Relaxed point defects in SrLa2Bi3 (P-3m1)

Each is one defect in a periodic cell, named by the atoms that it adds and removes. Nearby atoms may have rearranged, and its site needn't be the most stable one. Unless it was free, the lattice is the bulk crystal's, which may come from another functional.

One Sr vacancy (Bi24La16Sr7), relaxed in r2SCAN+rVV10:
47
Lattice="4.723 8.1804 0 4.723 -8.1804 0 0 16.3609 -23.1784" pbc="T T T"
Bi 2.324 17.702 -21.164
Bi 7.122 17.702 -21.164
Bi 4.723 21.858 -21.164
Bi 4.723 13.634 -21.131
La 4.723 10.904 -19.335
La 2.359 14.999 -19.335
La 7.087 14.999 -19.335
La 4.723 19.088 -19.332
Bi 4.723 8.18 -17.387
Bi 2.335 12.256 -17.412
Bi 7.11 12.256 -17.412
Bi 4.723 16.391 -17.412
La 4.723 13.634 -15.462
La 4.723 5.461 -15.437
La 2.368 9.54 -15.437
La 7.078 9.54 -15.437
Bi 2.348 6.809 -13.653
Bi 7.098 6.809 -13.653
Bi 4.723 10.923 -13.653
Bi 4.723 2.727 -13.642
Sr 2.361 4.09 -11.589
Sr 0 8.18 -11.589
Sr 4.723 8.18 -11.589
Sr 2.361 12.271 -11.589
Bi 4.723 5.438 -9.526
Bi 2.348 9.552 -9.526
Bi 7.098 9.552 -9.526
Bi 4.723 13.634 -9.536
La 4.723 2.727 -7.716
La 2.368 6.821 -7.742
La 7.078 6.821 -7.742
La 4.723 10.9 -7.742
Bi 4.723 -0.03 -5.766
Bi 2.335 4.105 -5.766
Bi 7.11 4.105 -5.766
Bi 4.723 8.18 -5.792
La 4.723 -2.727 -3.846
La 2.359 1.362 -3.843
La 7.087 1.362 -3.843
La 4.723 5.456 -3.843
Bi 4.723 -5.497 -2.014
Bi 2.324 -1.342 -2.014
Bi 7.122 -1.342 -2.014
Bi 4.723 2.727 -2.048
Sr 2.361 -4.09 0
Sr 4.723 0 0
Sr 2.361 4.09 0

One La vacancy (Bi24La15Sr8), relaxed in r2SCAN+rVV10:
47
Lattice="4.723 8.1804 0 4.723 -8.1804 0 0 16.3609 -23.1784" pbc="T T T"
Sr 4.723 8.183 -23.174
Sr 2.364 12.269 -23.174
Sr 7.082 12.269 -23.174
Bi 4.723 21.814 -21.122
Bi 4.723 13.506 -21.013
Bi 2.251 17.788 -21.013
Bi 7.195 17.788 -21.013
La 2.351 14.991 -19.296
La 7.095 14.991 -19.296
La 4.723 19.1 -19.296
Bi 4.723 8.209 -17.419
Bi 2.386 12.256 -17.419
Bi 7.06 12.256 -17.419
Bi 4.723 16.361 -17.387
La 4.723 5.454 -15.479
La 2.38 9.555 -15.483
La 7.066 9.555 -15.483
La 4.723 13.612 -15.483
Bi 4.723 2.74 -13.681
Bi 2.373 6.811 -13.681
Bi 7.073 6.811 -13.681
Bi 4.723 10.907 -13.652
Sr 4.723 8.185 -11.597
Sr 2.366 12.268 -11.597
Sr 7.08 12.268 -11.597
Sr 4.723 16.361 -11.602
Bi 4.723 5.454 -9.546
Bi 2.359 9.542 -9.547
Bi 7.087 9.542 -9.547
Bi 4.723 13.637 -9.547
La 4.723 2.729 -7.739
La 2.363 6.816 -7.739
La 7.083 6.816 -7.739
La 4.723 10.907 -7.738
Bi 4.723 0 -5.797
Bi 2.363 4.091 -5.794
Bi 7.082 4.091 -5.794
Bi 4.723 8.178 -5.794
La 4.723 -2.727 -3.855
La 2.361 1.364 -3.855
La 7.085 1.364 -3.855
La 4.723 5.454 -3.839
Bi 4.723 -5.454 -2.053
Bi 2.37 -1.359 -2.038
Bi 7.076 -1.359 -2.038
Bi 4.723 2.717 -2.038
Sr 4.723 0 -0.015

One Bi vacancy (Bi23La16Sr8), relaxed in r2SCAN+rVV10:
47
Lattice="4.723 8.1804 0 4.723 -8.1804 0 0 16.3609 -23.1784" pbc="T T T"
Sr 2.361 12.271 -23.168
Bi 4.709 13.626 -21.13
Bi 7.084 17.74 -21.13
Bi 4.737 21.806 -21.13
La 7.084 14.997 -19.323
La 4.588 10.985 -19.203
La 2.361 14.841 -19.203
La 4.858 19.166 -19.203
Bi 4.747 8.194 -17.441
Bi 7.084 12.243 -17.441
Bi 4.699 16.375 -17.441
Bi 2.361 12.271 -17.303
La 7.084 9.544 -15.456
La 4.692 5.472 -15.387
La 2.361 9.508 -15.387
La 4.754 13.652 -15.387
Bi 4.718 2.724 -13.641
Bi 2.361 6.817 -13.611
Bi 7.084 6.823 -13.641
Bi 4.728 10.904 -13.641
Sr 4.724 8.181 -11.599
Sr 2.361 12.271 -11.597
Sr 7.084 12.269 -11.599
Sr 4.722 16.361 -11.599
Bi 4.721 5.455 -9.538
Bi 2.361 9.542 -9.538
Bi 7.084 9.544 -9.545
Bi 4.725 13.635 -9.538
La 4.719 2.724 -7.734
La 2.361 6.817 -7.725
La 7.084 6.822 -7.734
La 4.727 10.905 -7.734
Bi 4.717 0.003 -5.787
Bi 2.361 4.083 -5.787
Bi 7.084 4.09 -5.813
Bi 4.729 8.184 -5.787
La 4.698 -2.741 -3.867
La 7.084 1.393 -3.867
La 4.748 5.439 -3.867
La 2.361 1.363 -3.829
Bi 7.084 -1.363 -2.163
Bi 4.734 -5.46 -1.996
Bi 2.361 -1.35 -1.996
Bi 4.712 2.72 -1.996
Sr 7.084 -3.932 -0.111
Sr 4.86 -0.079 -0.111
Sr 9.309 -0.079 -0.111
